Relaxed structures from a DFT study of NH2 adsorbed on Ni(111)

They can include metastable forms and reference structures, such as a clean host or a free molecule. Learned potentials proposed many of the starting structures, and made any amorphous part.

A slab (H2NNi64, net moment 39.7 μB), relaxed in rev-vdW-DF2 with the first 32 atoms held:
67
Lattice="9.8909 0 0 -4.9455 8.5658 0 0 0 22.5" pbc="T T F"
Ni 0 0 6
Ni 2.473 0 6
Ni 4.946 0 6
Ni 7.418 0 6
Ni -1.236 2.141 6
Ni 1.236 2.141 6
Ni 3.709 2.141 6
Ni 6.182 2.141 6
Ni -2.473 4.283 6
Ni 0 4.283 6
Ni 2.473 4.283 6
Ni 4.946 4.283 6
Ni -3.709 6.424 6
Ni -1.236 6.424 6
Ni 1.236 6.424 6
Ni 3.709 6.424 6
Ni 0 1.428 8.019
Ni 2.473 1.428 8.019
Ni 4.946 1.428 8.019
Ni 7.418 1.428 8.019
Ni -1.236 3.569 8.019
Ni 1.236 3.569 8.019
Ni 3.709 3.569 8.019
Ni 6.182 3.569 8.019
Ni -2.473 5.71 8.019
Ni 0 5.71 8.019
Ni 2.473 5.71 8.019
Ni 4.946 5.71 8.019
Ni -3.709 7.852 8.019
Ni -1.236 7.852 8.019
Ni 1.236 7.852 8.019
Ni 3.709 7.852 8.019
Ni 3.714 0.705 10.045
Ni 8.659 0.708 10.034
Ni 0.004 2.845 10.026
Ni 7.421 2.845 10.026
Ni 2.472 2.853 10.019
Ni 4.954 2.853 10.02
Ni -1.232 4.993 10.016
Ni 1.237 4.997 10.028
Ni 3.714 4.995 10.031
Ni 6.19 4.997 10.028
Ni -2.47 7.149 10.038
Ni 0.007 7.147 10.038
Ni 2.477 7.137 10.029
Ni 4.951 7.138 10.029
Ni 1.258 0.701 10.063
Ni 6.169 0.699 10.062
Ni -1.233 2.138 12.029
Ni 1.231 2.155 12.023
Ni 3.711 2.206 11.983
Ni 6.193 2.153 12.022
Ni 0.005 4.272 12.023
Ni 2.473 4.294 12.026
Ni 4.956 4.293 12.027
Ni 7.421 4.273 12.024
Ni -1.23 6.364 11.978
Ni 1.253 6.415 12.022
Ni 3.714 6.426 12.03
Ni 6.177 6.417 12.02
Ni -4.94 8.564 12.031
Ni 2.477 8.563 12.031
Ni 2.475 0.012 12.158
Ni 4.955 0.006 12.159
N -1.23 8.512 13.619
H 3.719 0.761 14.242
H -1.236 7.672 14.207

A slab (H2NNi64, net moment 39.7 μB), relaxed in rev-vdW-DF2 with the first 32 atoms held:
67
Lattice="9.8909 0 0 -4.9455 8.5658 0 0 0 22.5" pbc="T T F"
Ni 0 0 6
Ni 2.473 0 6
Ni 4.946 0 6
Ni 7.418 0 6
Ni -1.236 2.141 6
Ni 1.236 2.141 6
Ni 3.709 2.141 6
Ni 6.182 2.141 6
Ni -2.473 4.283 6
Ni 0 4.283 6
Ni 2.473 4.283 6
Ni 4.946 4.283 6
Ni -3.709 6.424 6
Ni -1.236 6.424 6
Ni 1.236 6.424 6
Ni 3.709 6.424 6
Ni 0 1.428 8.019
Ni 2.473 1.428 8.019
Ni 4.946 1.428 8.019
Ni 7.418 1.428 8.019
Ni -1.236 3.569 8.019
Ni 1.236 3.569 8.019
Ni 3.709 3.569 8.019
Ni 6.182 3.569 8.019
Ni -2.473 5.71 8.019
Ni 0 5.71 8.019
Ni 2.473 5.71 8.019
Ni 4.946 5.71 8.019
Ni -3.709 7.852 8.019
Ni -1.236 7.852 8.019
Ni 1.236 7.852 8.019
Ni 3.709 7.852 8.019
Ni 1.242 0.714 10.03
Ni 3.712 0.725 10.039
Ni 6.188 0.723 10.038
Ni 8.659 0.713 10.03
Ni 0.004 2.85 10.034
Ni 4.95 2.846 10.046
Ni -1.233 4.987 10.027
Ni 1.24 4.987 10.026
Ni 3.708 4.995 10.02
Ni 6.191 4.994 10.02
Ni -2.464 7.139 10.028
Ni 0.004 7.135 10.017
Ni 2.473 7.138 10.028
Ni 4.95 7.137 10.031
Ni 2.494 2.842 10.063
Ni 7.405 2.841 10.062
Ni 0.005 0.002 12.03
Ni -1.232 2.138 12.031
Ni 1.242 2.14 12.031
Ni -2.461 4.295 12.023
Ni 0.003 4.28 12.029
Ni 2.467 4.297 12.023
Ni 4.948 4.347 11.984
Ni -3.699 6.434 12.027
Ni -1.234 6.414 12.025
Ni 1.242 6.414 12.024
Ni 3.71 6.435 12.026
Ni 0.007 8.506 11.979
Ni -2.477 8.558 12.021
Ni 2.489 8.556 12.023
Ni 6.191 2.148 12.16
Ni 3.711 2.153 12.158
N 4.952 2.089 13.62
H 4.946 1.249 14.207
H 4.956 2.904 14.242
